Relaxed structures: P63mc ZnO(11-20) on Cm AlGa3N4(010) [wurtzite (11-20)]

2 cells of ZnO(11-20) on 1 of AlGa3N4(010), with [1-100] along [001]; the film is strained by −1.2% and −2.2% in the plane and +2.1% along its normal. The learned potential PET-MAD placed the film on the substrate, for up to three pairs of terminations. DFT then relaxed up to 6 Å on each side of the interface, with the rest of the substrate held and the rest of the film rigid, and the same atoms of each slab alone.

The interface (12 Al, 36 Ga, 48 N, 56 O and 56 Zn atoms), relaxed in r2SCAN+rVV10:
208
Lattice="5.4754 0 0 0.0009 10.2742 0 0 0 53.76" pbc="T T F"
N 0.877 0.645 6.663
N 0.904 5.853 6.706
N 2.712 8.364 6.719
N 2.756 3.216 6.771
Ga 1.083 2.449 6.928
Ga 2.538 5.029 6.913
Al 1.093 7.612 6.947
Ga 2.558 10.172 6.916
Ga 5.45 0.002 8.232
Ga 5.462 5.155 8.232
Ga 3.67 7.72 8.243
N 3.646 0.691 8.272
Al 3.665 2.589 8.264
N 5.436 3.203 8.282
N 3.65 5.781 8.274
N 0.036 8.324 8.297
Ga 2.737 0.014 9.889
N 0.9 0.633 9.852
Ga 0.919 2.582 9.89
N 2.783 3.173 9.871
Ga 2.731 5.136 9.883
N 0.909 5.814 9.857
Al 0.922 7.716 9.889
N 2.714 8.336 9.865
N 3.658 0.689 11.446
Al 3.653 2.587 11.446
N 5.441 3.205 11.446
Ga 0.01 5.158 11.446
N 3.652 5.774 11.446
Ga 3.652 7.718 11.446
N 0.042 8.312 11.446
Ga 0.001 10.273 11.446
Ga 2.747 0.021 13.027
N 0.914 0.637 13.027
Ga 0.914 2.581 13.027
N 2.779 3.175 13.027
Ga 2.738 5.136 13.027
N 0.921 5.827 13.027
Al 0.916 7.724 13.027
N 2.704 8.342 13.027
N 3.658 0.689 14.607
Al 3.653 2.587 14.607
N 5.441 3.205 14.607
Ga 0.01 5.158 14.607
N 3.652 5.774 14.607
Ga 3.652 7.718 14.607
N 0.042 8.312 14.607
Ga 0.001 10.273 14.607
Ga 2.747 0.021 16.188
N 0.914 0.637 16.188
Ga 0.914 2.581 16.188
N 2.779 3.175 16.188
Ga 2.738 5.136 16.188
N 0.921 5.827 16.188
Al 0.916 7.724 16.188
N 2.704 8.342 16.188
N 3.658 0.689 17.769
Al 3.653 2.587 17.769
N 5.441 3.205 17.769
Ga 0.01 5.158 17.769
N 3.652 5.774 17.769
Ga 3.652 7.718 17.769
N 0.042 8.312 17.769
Ga 0.001 10.273 17.769
Ga 2.748 0.022 19.345
N 0.917 0.64 19.347
Ga 0.914 2.582 19.343
N 2.773 3.179 19.346
Ga 2.739 5.136 19.346
N 0.924 5.824 19.349
Al 0.918 7.724 19.341
N 2.705 8.346 19.346
Ga 0.004 0.001 20.924
N 3.663 0.688 20.92
Al 3.651 2.588 20.923
N 5.439 3.21 20.916
Ga 0.011 5.159 20.923
N 3.655 5.778 20.923
Ga 3.652 7.721 20.92
N 0.036 8.316 20.91
Ga 2.753 0.025 22.503
N 0.927 0.647 22.508
Ga 0.909 2.585 22.497
N 2.765 3.181 22.502
Ga 2.743 5.136 22.505
N 0.931 5.827 22.513
Al 0.911 7.726 22.487
N 2.691 8.35 22.502
N 5.415 3.21 24.046
Ga 5.457 5.119 24.04
Ga 3.674 7.691 24.03
N 5.47 8.345 24.002
Ga 5.449 10.258 24.041
N 3.68 0.7 24.054
Al 3.665 2.564 24.053
N 3.672 5.786 24.062
Zn 0.881 2.548 25.62
O 2.822 3.088 25.582
Zn 2.77 5.117 25.646
Zn 0.883 7.693 25.617
O 2.801 8.255 25.649
Zn 2.781 10.265 25.632
O 0.863 0.536 25.655
O 0.863 5.677 25.658
O 3.612 0.539 27.331
Zn 3.659 2.504 27.291
O 0.055 3.102 27.319
Zn 0.002 5.07 27.319
O 3.609 5.663 27.334
Zn 3.656 7.633 27.309
O 0.049 8.235 27.317
Zn 0.001 10.203 27.316
O 2.779 3.096 28.938
O 0.883 0.528 28.957
Zn 0.912 2.493 28.959
Zn 2.744 5.062 28.97
O 0.882 5.668 28.959
Zn 0.913 7.635 28.958
O 2.778 8.235 28.952
Zn 2.748 10.202 28.963
O 3.625 0.533 30.607
Zn 3.641 2.499 30.593
O 0.032 3.099 30.601
Zn 0.014 5.065 30.603
O 3.627 5.668 30.608
Zn 3.644 7.635 30.598
O 0.033 8.236 30.602
Zn 0.014 10.203 30.602
O 0.89 0.526 32.247
Zn 0.899 2.498 32.245
O 2.768 3.097 32.244
Zn 2.756 5.067 32.247
O 0.891 5.663 32.247
Zn 0.9 7.635 32.245
O 2.769 8.234 32.244
Zn 2.756 10.204 32.247
O 3.628 0.526 33.898
Zn 3.637 2.498 33.896
O 0.03 3.097 33.895
Zn 0.018 5.067 33.898
O 3.629 5.663 33.898
Zn 3.637 7.635 33.896
O 0.031 8.234 33.895
Zn 0.019 10.204 33.898
O 0.89 0.526 35.548
Zn 0.899 2.498 35.546
O 2.768 3.097 35.545
Zn 2.756 5.067 35.548
O 0.891 5.663 35.548
Zn 0.9 7.635 35.546
O 2.769 8.234 35.545
Zn 2.756 10.204 35.548
O 3.628 0.526 37.199
Zn 3.637 2.498 37.197
O 0.03 3.097 37.196
Zn 0.018 5.067 37.199
O 3.629 5.663 37.199
Zn 3.637 7.635 37.197
O 0.031 8.234 37.196
Zn 0.019 10.204 37.199
O 0.89 0.526 38.849
Zn 0.899 2.498 38.847
O 2.768 3.097 38.846
Zn 2.756 5.067 38.849
O 0.891 5.663 38.849
Zn 0.9 7.635 38.847
O 2.769 8.234 38.846
Zn 2.756 10.204 38.849
O 3.628 0.526 40.5
Zn 3.637 2.498 40.498
O 0.03 3.097 40.497
Zn 0.018 5.067 40.499
O 3.629 5.663 40.5
Zn 3.637 7.635 40.498
O 0.031 8.234 40.497
Zn 0.019 10.204 40.499
O 0.89 0.526 42.15
Zn 0.899 2.498 42.148
O 2.768 3.097 42.147
Zn 2.756 5.067 42.15
O 0.891 5.663 42.15
Zn 0.9 7.635 42.148
O 2.769 8.234 42.147
Zn 2.756 10.204 42.15
O 3.609 0.519 43.807
Zn 3.656 2.487 43.773
O 0.048 3.088 43.805
Zn 0.001 5.056 43.775
O 3.609 5.656 43.807
Zn 3.657 7.624 43.773
O 0.048 8.225 43.805
Zn 0.001 10.193 43.775
O 0.86 0.535 45.433
O 2.795 3.104 45.43
O 0.861 5.672 45.433
O 2.796 8.241 45.43
Zn 0.944 2.497 45.483
Zn 2.713 5.066 45.484
Zn 0.944 7.634 45.483
Zn 2.713 10.203 45.484
Zn 3.862 2.351 46.858
Zn 5.271 4.92 46.865
Zn 3.862 7.488 46.858
Zn 5.271 10.057 46.865
O 3.573 0.532 47.106
O 0.083 3.101 47.106
O 3.574 5.669 47.106
O 0.083 8.238 47.106

The strained slab of P63mc ZnO(11-20) alone (56 O and 56 Zn atoms), relaxed in r2SCAN+rVV10:
112
Lattice="5.4754 0 0 0.0009 10.2742 0 0 0 34.56" pbc="T T F"
O 2.822 3.124 6.549
O 2.823 8.261 6.549
O 0.838 0.555 6.55
O 0.838 5.692 6.55
Zn 1.126 2.374 6.798
Zn 2.535 4.943 6.792
Zn 1.127 7.512 6.798
Zn 2.536 10.08 6.792
O 3.6 0.557 8.224
Zn 3.683 2.519 8.171
O 0.059 3.127 8.226
Zn 5.452 5.088 8.172
O 3.601 5.694 8.224
Zn 3.684 7.656 8.171
O 0.06 8.264 8.226
Zn 5.453 10.225 8.172
O 0.873 0.542 9.848
O 2.787 3.111 9.848
O 0.874 5.679 9.848
O 2.788 8.248 9.848
Zn 0.921 2.51 9.884
Zn 2.74 5.079 9.883
Zn 0.922 7.647 9.884
Zn 2.741 10.216 9.883
O 3.628 0.548 11.512
Zn 3.643 2.517 11.501
O 0.033 3.118 11.511
Zn 0.018 5.087 11.503
O 3.628 5.685 11.512
Zn 3.643 7.654 11.501
O 0.033 8.255 11.511
Zn 0.018 10.224 11.503
O 2.77 3.112 13.15
O 2.77 8.249 13.15
O 0.892 0.542 13.153
Zn 0.901 2.514 13.151
Zn 2.757 5.083 13.153
O 0.892 5.679 13.153
Zn 0.901 7.651 13.151
Zn 2.758 10.22 13.153
O 3.63 0.542 14.803
Zn 3.639 2.514 14.801
O 0.032 3.112 14.8
Zn 0.02 5.083 14.803
O 3.63 5.679 14.803
Zn 3.639 7.651 14.801
O 0.033 8.249 14.8
Zn 0.02 10.22 14.803
O 0.892 0.542 16.454
Zn 0.901 2.514 16.452
O 2.77 3.112 16.451
Zn 2.757 5.083 16.453
O 0.892 5.679 16.454
Zn 0.901 7.651 16.452
O 2.77 8.249 16.451
Zn 2.758 10.22 16.453
O 3.63 0.542 18.104
Zn 3.639 2.514 18.102
O 0.032 3.112 18.101
Zn 0.02 5.083 18.104
O 3.63 5.679 18.104
Zn 3.639 7.651 18.102
O 0.033 8.249 18.101
Zn 0.02 10.22 18.104
O 0.892 0.542 19.754
Zn 0.901 2.514 19.753
O 2.77 3.112 19.752
Zn 2.757 5.083 19.754
O 0.892 5.679 19.754
Zn 0.901 7.651 19.753
O 2.77 8.249 19.752
Zn 2.758 10.22 19.754
O 3.63 0.542 21.405
Zn 3.639 2.514 21.403
O 0.032 3.112 21.402
Zn 0.02 5.083 21.405
O 3.63 5.679 21.405
Zn 3.639 7.651 21.403
O 0.033 8.249 21.402
Zn 0.02 10.22 21.405
O 0.892 0.542 23.055
Zn 0.901 2.514 23.053
O 2.77 3.112 23.052
Zn 2.757 5.083 23.055
O 0.892 5.679 23.055
Zn 0.901 7.651 23.053
O 2.77 8.249 23.052
Zn 2.758 10.22 23.055
O 3.611 0.535 24.712
Zn 3.658 2.503 24.678
O 0.049 3.104 24.71
Zn 0.002 5.071 24.68
O 3.611 5.672 24.712
Zn 3.658 7.64 24.678
O 0.05 8.241 24.71
Zn 0.002 10.209 24.68
O 0.862 0.55 26.339
O 2.797 3.12 26.335
O 0.862 5.688 26.339
O 2.797 8.257 26.335
Zn 0.945 2.512 26.388
Zn 2.714 5.081 26.389
Zn 0.946 7.649 26.388
Zn 2.714 10.218 26.389
Zn 3.864 2.367 27.764
Zn 5.272 4.936 27.77
Zn 3.864 7.504 27.764
Zn 5.273 10.073 27.77
O 3.575 0.547 28.011
O 0.084 3.116 28.011
O 3.575 5.684 28.011
O 0.085 8.253 28.011
